Relaxed point defects in AcIrSe3 (Pnma)

Each is one defect in a periodic cell, named by the atoms that it adds and removes. Nearby atoms may have rearranged, and its site needn't be the most stable one. Unless it was free, the lattice is the bulk crystal's, which may come from another functional.

Se in place of one Ir atom (Ac16Ir15Se49, charge +1), relaxed in r2SCAN+rVV10:
80
Lattice="8.3271 -8.0769 0 8.3271 8.0769 0 0 0 13.8506" pbc="T T T"
Se 5.456 1.007 -0.001
Se 13.828 1.007 0.001
Se 11.178 3.012 -0.001
Ir 9.749 -2.965 0.667
Ir 9.751 1.011 0.664
Ir 9.759 4.991 0.665
Se 1.423 1.016 0.801
Se 8.322 -0.981 1.341
Se 8.324 3.009 1.336
Se 8.253 -4.846 1.383
Se 8.254 6.868 1.384
Ac 5.1 -1.032 2.378
Ac 13.368 -1.017 2.368
Ac 5.093 3.035 2.374
Ac 13.372 3.023 2.374
Se 10.98 -3.027 2.897
Se 10.979 1.013 2.891
Se 10.986 5.048 2.898
Se 2.714 1.002 3.055
Se 6.833 -3.033 4.044
Se 6.831 1.009 4.039
Se 15.17 1.006 4.008
Se 6.821 5.047 4.041
Ac 9.22 -5.035 4.625
Ac 9.238 -0.999 4.58
Ac 9.238 3.038 4.579
Ac 9.216 7.057 4.623
Se 4.166 -1.012 5.589
Se 12.491 -1.013 5.581
Se 4.163 3.033 5.592
Se 12.493 3.024 5.579
Ir 5.585 -3.028 6.245
Ir 13.914 1.006 6.234
Ir 5.584 1.01 6.251
Ir 5.582 5.046 6.251
Se 6.982 -5.052 6.917
Se 6.992 -1.011 6.905
Se 15.312 -1.015 6.911
Se 9.653 1.014 6.939
Se 6.992 3.03 6.906
Se 9.65 -3.019 6.955
Se 1.326 1.005 6.96
Se 9.658 5.043 6.955
Ir 11.055 -5.045 7.618
Ir 2.735 -1.01 7.615
Ir 11.057 -1.004 7.608
Ir 11.063 3.024 7.607
Se 4.159 -3.033 8.269
Se 12.475 -3.021 8.272
Se 4.148 1.013 8.274
Se 12.484 1.009 8.259
Ac 7.407 -7.062 9.257
Ac 7.408 -3.03 9.271
Ac 7.402 1.005 9.264
Ac 7.416 5.042 9.268
Se 9.808 -5.046 9.836
Se 1.486 -1.007 9.834
Se 9.797 -0.988 9.814
Se 9.804 3.009 9.813
Se 5.646 3.028 10.948
Se 5.673 -5.06 10.963
Se 5.644 -1.014 10.952
Se 14.007 -1.001 10.962
Ac 3.251 -3.066 11.425
Ac 11.588 -2.987 11.413
Ac 3.277 1.015 11.459
Ac 11.584 1.01 11.483
Se 8.284 -7.073 12.453
Se 8.306 -2.998 12.491
Se 8.293 1.007 12.504
Se 8.308 5.014 12.492
Ir 6.916 -5.04 13.172
Ir 6.876 -1.001 13.173
Ir 15.245 -1.021 13.174
Ir 6.876 3.018 13.171
Se 11.222 -4.901 13.84
Se 5.477 -3.028 13.827
Se 2.904 -1.144 13.849
Se 11.176 -0.992 13.849
Se 5.477 5.042 13.823

Se in place of one Ir atom (Ac16Ir15Se49, charge -1), loosely relaxed in r2SCAN+rVV10:
80
Lattice="8.3271 -8.0769 0 8.3271 8.0769 0 0 0 13.8506" pbc="T T T"
Ir 9.767 1.013 0.649
Ir 9.764 -2.938 0.66
Ir 9.767 4.962 0.656
Se 8.332 -0.965 1.319
Se 8.331 2.992 1.319
Se 8.168 -4.661 1.388
Se 8.178 6.692 1.381
Se 1.035 1.001 1.742
Ac 5.131 -1.056 2.264
Ac 13.384 -1.026 2.323
Ac 13.389 3.034 2.325
Ac 5.12 3.06 2.26
Se 10.993 -3.034 2.892
Se 10.99 1.013 2.881
Se 10.995 5.058 2.889
Se 2.968 1.003 3.246
Se 6.824 1.01 4.017
Se 6.803 -3.03 4.074
Se 15.077 1.008 4.059
Se 6.798 5.044 4.068
Ac 9.188 -5.071 4.561
Ac 9.229 -1.005 4.562
Ac 9.231 3.043 4.561
Ac 9.183 7.105 4.554
Se 4.196 -1.028 5.573
Se 12.483 -1.018 5.581
Se 4.191 3.042 5.573
Se 12.486 3.033 5.581
Ir 5.593 1.009 6.248
Ir 5.592 -3.029 6.273
Ir 13.877 1.007 6.261
Ir 5.587 5.046 6.271
Se 6.984 -5.073 6.927
Se 9.636 -3.038 6.911
Se 7.001 -1.01 6.908
Se 15.312 -0.995 6.917
Se 1.307 1.007 6.935
Se 9.634 1.014 6.917
Se 6.999 3.028 6.908
Se 9.643 5.062 6.907
Ir 11.051 -5.049 7.576
Ir 2.728 -1.006 7.574
Ir 11.033 -1.01 7.592
Ir 11.037 3.031 7.592
Se 4.129 -3.028 8.276
Se 12.451 -3.023 8.274
Se 4.137 1.012 8.264
Se 12.44 1.01 8.284
Ac 7.449 -7.068 9.333
Ac 7.415 -3.036 9.262
Ac 7.394 1.004 9.268
Ac 7.42 5.046 9.258
Se 9.834 -5.036 9.799
Se 1.507 -1.018 9.798
Se 9.799 -0.997 9.812
Se 9.802 3.018 9.809
Se 5.679 -5.051 10.945
Se 5.646 -0.995 10.924
Se 14.01 -1.012 10.942
Se 5.643 3.007 10.923
Ac 3.279 -3.025 11.464
Ac 11.611 -3.022 11.46
Ac 11.613 1.012 11.461
Ac 3.139 1.01 11.634
Se 8.354 -7.069 12.363
Se 8.344 -2.991 12.466
Se 8.323 1.009 12.477
Se 8.344 5.004 12.462
Ir 6.963 -5.029 13.147
Ir 6.9 -1.006 13.134
Ir 15.294 -1.031 13.144
Ir 6.899 3.022 13.134
Se 11.201 -4.908 13.814
Se 5.507 -3.062 13.752
Se 2.884 -1.144 13.819
Se 11.203 -0.976 13.829
Se 5.488 1.007 13.809
Se 13.904 1.007 13.831
Se 11.204 3 13.83
Se 5.509 5.078 13.754

Se in place of one Ir atom (Ac16Ir15Se49, charge -3), relaxed in r2SCAN+rVV10:
80
Lattice="8.3271 -8.0769 0 8.3271 8.0769 0 0 0 13.8506" pbc="T T T"
Ir 9.781 -2.909 0.65
Ir 9.781 4.934 0.641
Ir 9.786 1.013 0.653
Se 8.341 -0.956 1.321
Se 8.341 2.982 1.319
Se 8.131 -4.584 1.397
Se 8.121 6.597 1.378
Se 8.599 -7.105 1.725
Ac 5.077 -1.027 2.309
Ac 13.479 -1.006 2.293
Ac 5.073 3.035 2.302
Ac 13.489 3.02 2.293
Se 11.03 -2.98 2.875
Se 11.03 1.015 2.88
Se 11.029 5.008 2.868
Se 3.109 1.016 3.271
Se 6.887 1.01 4.027
Se 6.817 -3.036 4.109
Se 6.811 5.054 4.104
Se 15.04 1.009 4.199
Ac 9.278 -5.134 4.443
Ac 0.942 -0.902 4.431
Ac 9.257 -1.009 4.563
Ac 9.259 3.053 4.562
Se 4.245 -1.055 5.581
Se 12.505 -1.01 5.622
Se 12.507 3.027 5.623
Se 4.242 3.07 5.58
Ir 5.622 -3.037 6.316
Ir 5.631 1.009 6.254
Ir 5.618 5.054 6.315
Ir 13.884 1.008 6.35
Se 7.044 -5.082 6.924
Se 9.651 -3.061 6.882
Se 7.029 -1.014 6.92
Se 15.368 -0.98 6.92
Se 1.33 1.011 6.904
Se 9.64 1.015 6.921
Se 7.028 3.03 6.918
Se 9.656 5.09 6.874
Ir 11.077 -5.052 7.561
Ir 2.752 -1 7.561
Ir 11.026 -1.019 7.604
Ir 11.028 3.043 7.605
Se 4.125 -3.024 8.304
Se 12.448 -3.027 8.301
Se 4.158 1.013 8.257
Se 12.393 1.013 8.365
Ac 7.428 5.055 9.245
Ac 7.453 -7.069 9.295
Ac 7.42 -3.051 9.253
Ac 7.389 1.006 9.273
Se 9.847 -5.044 9.782
Se 1.521 -1.013 9.785
Se 9.775 -1.017 9.816
Se 9.778 3.037 9.819
Se 5.665 -5.045 10.915
Se 5.642 -0.992 10.925
Se 13.988 -1.022 10.899
Se 5.64 3.005 10.922
Ac 11.593 1.009 11.439
Ac 3.273 -3.019 11.493
Ac 11.599 -3.039 11.485
Ac 3.103 1.013 11.677
Se 8.316 -7.069 12.295
Se 8.344 -2.979 12.462
Se 8.333 1.009 12.48
Se 8.34 4.989 12.454
Ir 6.94 -5.006 13.117
Ir 15.263 -1.061 13.101
Ir 6.903 -0.998 13.133
Ir 6.899 3.013 13.131
Se 5.498 -3.037 13.749
Se 13.867 1.008 13.739
Se 5.493 5.053 13.742
Se 11.15 -4.943 13.829
Se 2.827 -1.108 13.829
Se 11.23 -0.964 13.824
Se 5.488 1.005 13.819
Se 11.232 2.987 13.829

Se in place of one Ir atom (Ac16Ir15Se49, charge -2, atomic moments summing to 0.7 μB), relaxed in r2SCAN+rVV10:
80
Lattice="8.3271 -8.0769 0 8.3271 8.0769 0 0 0 13.8506" pbc="T T T"
Ir 9.77 4.942 0.646
Ir 9.769 -2.918 0.654
Ir 9.775 1.012 0.651
Se 8.333 -0.959 1.322
Se 8.332 2.985 1.319
Se 8.166 -4.639 1.399
Se 8.162 6.657 1.386
Se 9.004 -7.095 1.685
Ac 5.088 -1.038 2.291
Ac 13.411 -1.035 2.315
Ac 5.084 3.047 2.284
Ac 13.42 3.044 2.316
Se 11.001 -3.008 2.886
Se 11.009 1.014 2.881
Se 11.001 5.036 2.88
Se 3.037 1.016 3.274
Se 6.852 1.011 4.023
Se 6.807 -3.028 4.089
Se 15.058 1.007 4.103
Se 6.804 5.046 4.085
Ac 9.229 -5.101 4.506
Ac 9.226 7.142 4.496
Ac 9.236 -1.004 4.563
Ac 9.239 3.044 4.563
Se 4.222 -1.039 5.58
Se 12.494 -1.018 5.596
Se 12.494 3.035 5.596
Se 4.22 3.055 5.579
Ir 5.608 -3.031 6.295
Ir 5.615 1.009 6.255
Ir 13.878 1.008 6.286
Ir 5.605 5.049 6.294
Se 7.012 -5.079 6.92
Se 9.646 -3.048 6.896
Se 7.016 -1.012 6.917
Se 15.341 -0.985 6.912
Se 1.32 1.009 6.924
Se 9.639 1.014 6.92
Se 7.015 3.029 6.917
Se 9.651 5.076 6.891
Ir 11.065 -5.05 7.569
Ir 2.741 -1.004 7.569
Ir 11.033 -1.015 7.597
Ir 11.035 3.037 7.597
Se 4.129 -3.028 8.291
Se 12.453 -3.024 8.288
Se 4.147 1.013 8.262
Se 12.427 1.012 8.312
Ac 7.447 -7.071 9.304
Ac 7.419 -3.042 9.259
Ac 7.394 1.002 9.274
Ac 7.424 5.054 9.252
Se 9.838 -5.039 9.789
Se 1.513 -1.018 9.792
Se 9.794 -1.005 9.815
Se 9.795 3.026 9.814
Se 5.676 -5.048 10.937
Se 5.644 -0.994 10.925
Se 14.001 -1.017 10.927
Se 5.643 3.006 10.921
Ac 3.28 -3.022 11.482
Ac 11.608 -3.034 11.476
Ac 11.614 1.011 11.454
Ac 3.117 1.012 11.656
Se 8.323 -7.07 12.304
Se 8.342 -2.985 12.466
Se 8.327 1.008 12.479
Se 8.339 4.996 12.459
Ir 6.957 -5.02 13.138
Ir 6.899 -1.001 13.135
Ir 15.282 -1.045 13.127
Ir 6.897 3.016 13.133
Se 11.175 -4.923 13.817
Se 5.508 -3.05 13.761
Se 2.854 -1.131 13.818
Se 11.216 -0.969 13.824
Se 5.486 1.006 13.816
Se 13.904 1.007 13.814
Se 11.218 2.992 13.827
Se 5.505 5.066 13.757

Ac in place of one Se atom (Ac17Ir16Se47, charge +1), loosely relaxed in r2SCAN+rVV10:
80
Lattice="8.3271 -8.0769 0 8.3271 8.0769 0 0 0 13.8506" pbc="T T T"
Se 5.336 -3.237 0.064
Se 13.656 -2.825 0.054
Se 13.827 1.008 0.11
Ir 9.768 -3.048 0.661
Ir 1.449 1.012 0.674
Ir 9.768 5.069 0.663
Ir 9.828 1.01 0.77
Se 8.348 -1.027 1.286
Se 8.35 3.05 1.29
Se 8.359 -5.06 1.362
Se 8.358 7.087 1.361
Ac 5.071 -1.035 2.298
Ac 5.065 3.043 2.301
Ac 13.35 -0.981 2.487
Ac 13.342 2.997 2.489
Se 10.986 -3.027 2.893
Se 2.686 1.011 2.892
Se 10.985 5.054 2.895
Se 11.066 1.004 3.141
Se 6.813 -3.049 4.015
Se 6.81 1.007 3.973
Se 6.818 5.06 4.014
Se 15.186 1.008 4.073
Ac 9.217 -1.003 4.517
Ac 9.228 3.028 4.524
Ac 9.249 -5.037 4.576
Ac 9.246 7.066 4.577
Se 4.14 -1.039 5.559
Se 4.147 3.044 5.557
Se 12.465 -1.014 5.666
Se 12.457 3.023 5.664
Ir 5.562 -3.058 6.233
Ir 5.569 1.001 6.183
Ir 5.569 5.069 6.235
Ir 13.908 1.007 6.272
Se 6.982 -1.067 6.796
Se 6.984 3.065 6.794
Se 6.997 -5.048 6.91
Se 9.672 -3 6.944
Se 15.324 -1.017 6.914
Se 1.335 1.01 6.926
Se 9.668 1.003 6.931
Se 9.664 5.017 6.95
Ir 11.063 -5.039 7.596
Ir 2.731 -1.024 7.6
Ir 11.058 -0.991 7.681
Ir 11.052 3.006 7.684
Se 4.134 1.007 8.23
Se 4.153 -3.035 8.293
Se 12.489 -3.026 8.291
Se 12.494 1.01 8.315
Ac 7.254 1.012 8.915
Ac 7.473 -3.009 9.25
Ac 7.485 -7.069 9.253
Ac 7.471 5.006 9.254
Se 9.844 -5.04 9.823
Se 1.513 -1.023 9.83
Se 9.77 -0.899 9.954
Se 9.768 2.911 9.962
Se 5.759 -5.002 10.945
Se 14.081 -1.062 10.943
Se 5.705 -1.004 10.919
Se 5.718 3.007 10.92
Ac 3.282 -3.031 11.484
Ac 11.603 -3.029 11.475
Ac 3.288 1.02 11.504
Ac 11.95 1.023 11.503
Ac 8.312 1.008 12.316
Se 8.325 -7.069 12.515
Se 8.28 -3.125 12.528
Se 8.276 5.141 12.533
Ir 6.884 -5.09 13.226
Ir 6.828 -1.224 13.192
Ir 15.208 -0.967 13.226
Ir 6.823 3.247 13.209
Se 11.173 -5.046 13.838
Se 2.845 -1.007 13.837
Se 11.16 -0.989 13.836
Se 5.56 1.008 13.816
Se 11.159 3.007 13.848

Ac in place of one Se atom (Ac17Ir16Se47, charge +3, atomic moments summing to 1.6 μB), loosely relaxed in r2SCAN+rVV10:
80
Lattice="8.3271 -8.0769 0 8.3271 8.0769 0 0 0 13.8506" pbc="T T T"
Se 5.347 -3.24 0.035
Se 13.677 -2.83 0.025
Se 11.167 3.024 0.002
Se 13.843 1.007 0.112
Ir 9.761 -3.043 0.656
Ir 1.448 1.014 0.666
Ir 9.762 5.069 0.663
Ir 9.847 1.016 0.81
Se 8.359 -1.025 1.3
Se 8.36 3.059 1.313
Se 8.358 -5.062 1.356
Se 8.358 7.092 1.359
Ac 5.025 -1.029 2.338
Ac 5.022 3.035 2.336
Ac 13.385 -0.997 2.492
Ac 13.371 3.001 2.497
Se 10.979 -3.012 2.892
Se 2.662 1.011 2.895
Se 10.977 5.035 2.896
Se 11.04 1 3.094
Se 6.815 -3.045 3.992
Se 6.812 1.005 3.962
Se 6.817 5.049 3.997
Se 15.175 1.006 4.071
Ac 9.195 -1.016 4.546
Ac 9.204 3.04 4.549
Ac 9.241 -5.039 4.581
Ac 9.239 7.066 4.585
Se 4.129 -1.034 5.559
Se 4.134 3.043 5.561
Se 12.453 -0.989 5.671
Se 12.449 3.005 5.669
Ir 5.55 -3.06 6.203
Ir 5.563 1 6.176
Ir 5.555 5.069 6.209
Ir 13.908 1.007 6.268
Se 6.957 -1.075 6.787
Se 6.96 3.077 6.789
Se 6.991 -5.045 6.898
Se 9.675 -2.999 6.95
Se 15.317 -1.024 6.902
Se 1.34 1.012 6.927
Se 9.683 1.009 6.927
Se 9.671 5.019 6.956
Ir 11.063 -5.034 7.604
Ir 2.734 -1.025 7.606
Ir 11.056 -0.983 7.685
Ir 11.055 3.003 7.689
Se 4.137 1.008 8.223
Se 4.164 -3.034 8.279
Se 12.493 -3.025 8.279
Se 12.502 1.011 8.313
Ac 7.243 1 8.875
Ac 7.5 -7.077 9.237
Ac 7.484 -3.012 9.237
Ac 7.481 5.014 9.242
Se 9.844 -5.037 9.835
Se 1.515 -1.022 9.835
Se 9.768 -0.881 9.971
Se 9.767 2.896 9.976
Se 5.773 -4.989 10.932
Se 14.099 -1.072 10.933
Se 5.737 -0.991 10.949
Se 5.747 2.988 10.953
Ac 3.285 -3.015 11.448
Ac 11.611 -3.03 11.447
Ac 3.279 1.013 11.507
Ac 12.013 1.017 11.465
Ac 8.358 0.998 12.301
Se 8.329 -7.069 12.51
Se 8.258 -3.11 12.544
Se 8.261 5.124 12.547
Ir 6.88 -5.098 13.221
Ir 6.807 -1.205 13.238
Ir 15.208 -0.963 13.223
Ir 6.814 3.22 13.254
Se 11.167 -5.038 13.834
Se 2.84 -1.012 13.836
Se 11.173 -0.995 13.846
Se 5.558 1.008 13.836

Ac in place of one Se atom (Ac17Ir16Se47, charge +5), loosely relaxed in r2SCAN+rVV10:
80
Lattice="8.3271 -8.0769 0 8.3271 8.0769 0 0 0 13.8506" pbc="T T T"
Se 11.145 -1.024 0.047
Se 11.145 3.042 0.046
Se 11.132 -5.087 0.08
Se 2.806 -0.968 0.082
Ir 9.735 -3.031 0.7
Ir 9.741 1.007 0.688
Ir 9.735 5.048 0.697
Ir 1.387 1.009 0.805
Se 8.252 -5.036 1.285
Se 8.311 -1.013 1.314
Se 8.31 3.033 1.309
Se 8.254 7.059 1.28
Ac 5.128 -1.016 2.298
Ac 13.447 -0.978 2.335
Ac 5.131 3.022 2.294
Ac 13.443 2.982 2.338
Se 11.083 4.958 2.849
Se 11.087 -2.939 2.853
Se 11.026 1.01 2.885
Se 2.709 1.008 3.007
Se 6.854 1.006 3.997
Se 6.791 -3.006 4.071
Se 6.795 5.016 4.073
Ac 9.246 -4.847 4.211
Se 15.329 1.006 4.159
Ac 9.247 6.869 4.217
Ac 9.242 -0.957 4.53
Ac 9.245 2.981 4.534
Se 4.273 -1.051 5.547
Se 4.283 3.066 5.544
Se 12.584 -0.959 5.592
Se 12.578 2.974 5.592
Ir 5.643 1.006 6.213
Ir 5.626 -3.076 6.335
Ir 14.016 1.01 6.331
Ir 5.626 5.087 6.333
Se 9.728 -3.016 6.857
Se 7.029 -1.026 6.933
Se 9.632 1.011 6.924
Se 7.032 3.034 6.934
Se 9.725 5.04 6.863
Se 7.078 -5.073 6.991
Se 15.408 -0.986 6.995
Ac 9.315 -7.064 7.274
Ir 11.191 -4.935 7.515
Ir 2.856 -1.118 7.522
Ir 11.103 -0.963 7.589
Ir 11.098 2.987 7.591
Se 4.11 1.01 8.14
Se 4.15 -3.18 8.263
Se 12.471 -2.875 8.254
Se 12.471 1.015 8.267
Ac 7.488 -3.007 9.32
Ac 7.426 1 9.312
Ac 7.492 5.011 9.314
Se 9.814 -5.139 9.692
Se 1.482 -0.915 9.699
Se 9.844 -1.024 9.791
Se 9.843 3.042 9.795
Ac 15.345 0.997 9.882
Se 5.622 -1.033 10.904
Se 5.621 3.046 10.9
Se 5.463 -4.887 10.957
Se 13.788 -1.178 10.959
Ac 3.313 1.013 11.515
Ac 11.458 -3.099 11.568
Ac 3.132 -2.95 11.568
Ac 11.428 1.01 11.56
Se 8.318 -3.026 12.5
Se 8.307 1.005 12.506
Se 8.318 5.039 12.496
Se 8.403 -7.065 12.563
Ir 6.881 -5.037 13.075
Ir 6.887 -1.016 13.131
Ir 15.21 -1.022 13.075
Ir 6.886 3.029 13.127
Se 5.487 -3.043 13.799
Se 5.502 1.005 13.798
Se 13.812 1.008 13.754
Se 5.49 5.059 13.796

Ac in place of one Se atom (Ac17Ir16Se47, charge -1), loosely relaxed in r2SCAN+rVV10:
80
Lattice="8.3271 -8.0769 0 8.3271 8.0769 0 0 0 13.8506" pbc="T T T"
Se 11.114 -0.954 0.005
Se 11.122 2.966 0.02
Se 5.373 -3.246 0.09
Se 13.683 -2.839 0.079
Se 13.856 1.006 0.092
Ir 9.742 -3.032 0.659
Ir 1.438 1.004 0.683
Ir 9.743 5.04 0.662
Ir 9.782 1.01 0.839
Se 8.343 -5.059 1.347
Se 8.288 -1.018 1.299
Se 8.292 3.025 1.299
Se 8.342 7.07 1.351
Ac 5.103 -1.043 2.243
Ac 5.101 3.045 2.242
Ac 13.344 -0.979 2.417
Ac 13.334 2.99 2.44
Se 10.983 -3.033 2.881
Se 2.694 1.006 2.892
Se 10.981 5.051 2.884
Se 11.107 0.997 3.192
Se 6.8 -3.057 4.03
Se 6.793 1.003 3.978
Se 6.804 5.065 4.024
Se 15.188 1.003 4.061
Ac 9.21 -1.001 4.468
Ac 9.215 3.019 4.479
Ac 9.248 -5.041 4.553
Ac 9.244 7.061 4.558
Se 4.156 3.043 5.547
Se 4.153 -1.048 5.551
Se 12.495 -1.023 5.634
Se 12.493 3.027 5.632
Ir 5.57 0.997 6.189
Ir 5.581 5.064 6.248
Ir 5.577 -3.059 6.253
Ir 13.929 1.003 6.272
Se 7 -1.058 6.802
Se 6.997 3.05 6.804
Se 7.013 -5.05 6.92
Se 9.665 -3.003 6.915
Se 15.337 -1.025 6.922
Se 1.333 1.007 6.908
Se 9.655 1 6.9
Se 9.658 5.012 6.923
Ir 11.062 -5.04 7.578
Ir 2.729 -1.03 7.583
Ir 11.054 -0.995 7.633
Ir 11.051 3.005 7.638
Se 4.127 1.003 8.23
Se 4.14 -3.041 8.296
Se 12.474 -3.026 8.29
Se 12.484 1.006 8.292
Ac 7.268 1.013 8.946
Ac 7.5 -7.08 9.255
Ac 7.484 -3.001 9.259
Ac 7.483 4.991 9.268
Se 9.859 -5.035 9.814
Se 1.525 -1.04 9.818
Se 9.812 -0.913 9.898
Se 9.816 2.911 9.918
Se 5.757 -5.011 10.918
Se 14.085 -1.066 10.921
Se 5.689 -1.005 10.89
Se 5.69 2.997 10.894
Ac 11.608 -3.015 11.54
Ac 3.293 1.001 11.502
Ac 11.965 1.006 11.529
Ac 3.286 -3.034 11.552
Ac 8.458 0.994 12.333
Se 8.354 -7.08 12.491
Se 8.271 -3.084 12.507
Se 8.27 5.084 12.512
Ir 6.917 -5.092 13.183
Ir 6.78 -1.15 13.182
Ir 15.238 -0.986 13.188
Ir 6.786 3.153 13.187
Se 11.152 -5.049 13.841
Se 2.827 -1.017 13.847
Se 5.561 1.002 13.771

Ac in place of one Se atom (Ac17Ir16Se47, charge +2, atomic moments summing to 0.8 μB), loosely relaxed in r2SCAN+rVV10:
80
Lattice="8.3271 -8.0769 0 8.3271 8.0769 0 0 0 13.8506" pbc="T T T"
Se 5.344 -3.244 0.044
Se 13.671 -2.818 0.037
Se 13.836 1.008 0.109
Ir 9.765 -3.044 0.65
Ir 9.763 5.067 0.65
Ir 1.449 1.013 0.667
Ir 9.876 1.017 0.779
Se 8.366 -1.014 1.296
Se 8.364 3.045 1.297
Se 8.36 -5.058 1.356
Se 8.36 7.088 1.355
Ac 5.041 -1.03 2.329
Ac 5.037 3.041 2.33
Ac 13.358 -0.979 2.5
Ac 13.347 2.987 2.5
Se 10.978 -3.017 2.884
Se 2.67 1.012 2.893
Se 10.975 5.042 2.885
Se 11.049 1.002 3.142
Se 6.811 -3.05 4
Se 6.811 1.007 3.967
Se 6.816 5.055 4.002
Se 15.185 1.007 4.071
Ac 9.211 -1.008 4.541
Ac 9.223 3.032 4.547
Ac 9.246 -5.032 4.581
Ac 9.242 7.06 4.582
Se 4.133 -1.04 5.558
Se 4.139 3.043 5.561
Se 12.457 -1.013 5.668
Se 12.446 3.02 5.668
Ir 5.557 -3.059 6.217
Ir 5.562 1 6.177
Ir 5.563 5.067 6.225
Ir 13.903 1.004 6.267
Se 6.969 -1.067 6.793
Se 6.973 3.063 6.792
Se 6.992 -5.048 6.901
Se 15.32 -1.019 6.903
Se 1.338 1.01 6.926
Se 9.672 1.003 6.946
Se 9.677 -2.999 6.953
Se 9.669 5.016 6.958
Ir 11.063 -5.039 7.603
Ir 2.733 -1.025 7.603
Ir 11.066 -0.991 7.69
Ir 11.057 3.003 7.695
Se 4.134 1.006 8.227
Se 4.164 -3.033 8.286
Se 12.497 -3.03 8.287
Se 12.503 1.009 8.315
Ac 7.241 1.008 8.905
Ac 7.49 -7.076 9.24
Ac 7.475 -3.005 9.237
Ac 7.473 5.011 9.241
Se 9.838 -5.038 9.83
Se 1.512 -1.021 9.832
Se 9.765 -0.892 9.964
Se 9.765 2.906 9.974
Se 5.769 -4.996 10.935
Se 14.092 -1.066 10.934
Se 5.732 2.997 10.946
Se 5.722 -0.994 10.95
Ac 11.61 -3.028 11.447
Ac 3.286 -3.019 11.451
Ac 3.28 1.018 11.502
Ac 11.985 1.018 11.477
Ac 8.362 1.003 12.297
Se 8.331 -7.068 12.509
Se 8.253 -3.108 12.542
Se 8.251 5.125 12.541
Ir 6.883 -5.098 13.22
Ir 6.806 -1.204 13.242
Ir 15.21 -0.958 13.22
Ir 6.801 3.228 13.252
Se 11.17 -5.041 13.832
Se 2.842 -1.011 13.831
Se 11.175 -1.002 13.812
Se 5.554 1.01 13.835
Se 11.169 3.027 13.816

Ac in place of one Se atom (Ac17Ir16Se47, charge +4, atomic moments summing to 0.8 μB), loosely relaxed in r2SCAN+rVV10:
80
Lattice="8.3271 -8.0769 0 8.3271 8.0769 0 0 0 13.8506" pbc="T T T"
Se 11.156 -1.025 0.035
Se 11.155 3.04 0.04
Se 11.141 -5.079 0.062
Se 2.816 -0.973 0.07
Ir 9.741 -3.028 0.686
Ir 9.749 1.006 0.679
Ir 9.743 5.042 0.687
Ir 1.401 1.012 0.788
Se 8.277 -5.036 1.303
Se 8.321 -1.013 1.314
Se 8.321 3.029 1.312
Se 8.283 7.059 1.306
Ac 5.126 -1.021 2.306
Ac 13.46 -0.989 2.345
Ac 5.124 3.028 2.303
Ac 13.455 2.995 2.349
Se 11.077 -2.943 2.848
Se 11.075 4.965 2.85
Se 11.041 1.009 2.872
Se 2.709 1.008 3.001
Se 6.848 1.007 3.997
Se 6.831 5.012 4.039
Se 6.811 -3.005 4.067
Se 15.328 1.01 4.146
Ac 9.271 -4.857 4.285
Ac 9.256 6.883 4.273
Ac 9.25 -0.943 4.536
Ac 9.251 2.966 4.536
Se 4.262 3.084 5.538
Se 4.257 -1.05 5.552
Se 12.578 -0.97 5.579
Se 12.572 2.972 5.59
Ir 5.622 1.015 6.206
Ir 5.625 -3.073 6.317
Ir 14.005 1.003 6.312
Ir 5.643 5.08 6.282
Se 9.707 -2.989 6.859
Se 7.015 -1.013 6.912
Se 9.637 1.008 6.929
Se 7.028 3.033 6.912
Se 9.722 5.018 6.873
Se 7.069 -5.084 6.985
Se 15.408 -0.984 6.98
Ac 9.313 -7.068 7.312
Ir 11.136 -4.935 7.478
Ir 2.844 -1.123 7.524
Ir 11.096 -0.977 7.574
Ir 11.102 2.977 7.598
Se 4.098 1.02 8.155
Se 4.165 -3.186 8.267
Se 12.536 -2.87 8.272
Se 12.481 0.995 8.273
Ac 7.468 -3.006 9.296
Ac 7.41 1.003 9.29
Ac 7.441 5.019 9.287
Se 9.791 -5.127 9.687
Se 1.47 -0.939 9.71
Se 9.835 -1.024 9.779
Se 9.826 3.045 9.793
Ac 15.336 0.997 9.856
Se 5.619 -1.026 10.914
Se 5.62 3.038 10.916
Se 5.476 -4.892 10.984
Se 13.812 -1.166 11.01
Ac 11.466 -3.09 11.536
Ac 3.299 1.015 11.502
Ac 11.428 1.012 11.549
Ac 3.132 -2.96 11.558
Se 8.315 -3.028 12.495
Se 8.303 1.005 12.502
Se 8.309 5.047 12.5
Se 8.397 -7.067 12.566
Ir 6.887 -5.038 13.104
Ir 6.887 -1.017 13.138
Ir 15.211 -1.013 13.116
Ir 6.885 3.028 13.138
Se 5.488 -3.043 13.807
Se 5.498 1.003 13.802
Se 13.809 1.014 13.781
Se 5.485 5.056 13.806
